Relaxed crystal structures

LiBe2AlSe4 (I-4), relaxed in r2SCAN:
{"group": "I-4", "cell": {"a": 5.427, "c": 10.701}, "sites": [["Be", "2a", 0, 0, 0], ["Al", "2b", 0, 0, 0.5], ["Be", "2c", 0, 0.5, 0.25], ["Li", "2d", 0, 0.5, 0.75], ["Se", "8g", 0.2225, 0.2552, 0.1242]]}

LiBe2AlS4 (Pc), relaxed in HSEsol:
{"group": "Pn", "cell": {"a": 5.874, "b": 6.207, "c": 7.199, "beta": 89.98}, "sites": [["Be", "2a", 0, 0.8222, 0.125], ["Be", "2a", 0.0011, 0.3334, 0.3736], ["Li", "2a", -0.001, 0.839, 0.6233], ["Al", "2a", -0.0003, 0.3385, 0.8772], ["S", "2a", 0.3586, 0.8066, 0.114], ["S", "2a", 0.3595, 0.3261, 0.3922], ["S", "2a", 0.4009, 0.8491, 0.6355], ["S", "2a", 0.3835, 0.3475, 0.857]]}

Li3Al4AsS6 (R3), relaxed in r2SCAN:
{"group": "R3", "cell": {"a": 10.203, "c": 9.434}, "sites": [["Al", "3a", 0, 0, 0], ["Al", "9b", 0.2813, 0.4137, -0.0015], ["Li", "9b", 0.4271, 0.139, -0.0061], ["As", "3a", 0, 0, 0.2584], ["S", "9b", 0.2879, 0.4205, 0.2386], ["S", "9b", 0.4361, 0.1568, 0.2513]]}

LiBe2AlS4 (Pna21), relaxed in r2SCAN:
{"group": "Pna2_1", "cell": {"a": 12.522, "b": 7.253, "c": 5.922}, "sites": [["Be", "4a", 0.0892, 0.253, 0], ["Li", "4a", 0.0806, 0.751, -0.0014], ["Be", "4a", 0.3328, 0.0039, 0.0006], ["Al", "4a", 0.331, 0.5009, 0.0003], ["S", "4a", 0.0969, 0.2626, 0.3589], ["S", "4a", 0.0756, 0.7441, 0.4016], ["S", "4a", 0.3354, 0.9843, 0.359], ["S", "4a", 0.3269, 0.5199, 0.3825]]}

LiBe2AlS4 (P21/c), relaxed in r2SCAN:
{"group": "P2_1/n", "cell": {"a": 7.3, "b": 12.608, "c": 5.914, "beta": 90.04}, "sites": [["Be", "4e", 0.2464, 0.4072, 0.3278], ["Be", "4e", 0.4953, 0.1667, 0.3325], ["Al", "4e", -0.0018, 0.1681, 0.3311], ["Li", "4e", 0.7478, 0.4127, 0.3341], ["S", "4e", 0.0155, 0.334, 0.1909], ["S", "4e", 0.4782, 0.3256, 0.2137], ["S", "4e", 0.2551, 0.0758, 0.2438], ["S", "4e", 0.7361, 0.0997, 0.1894]]}
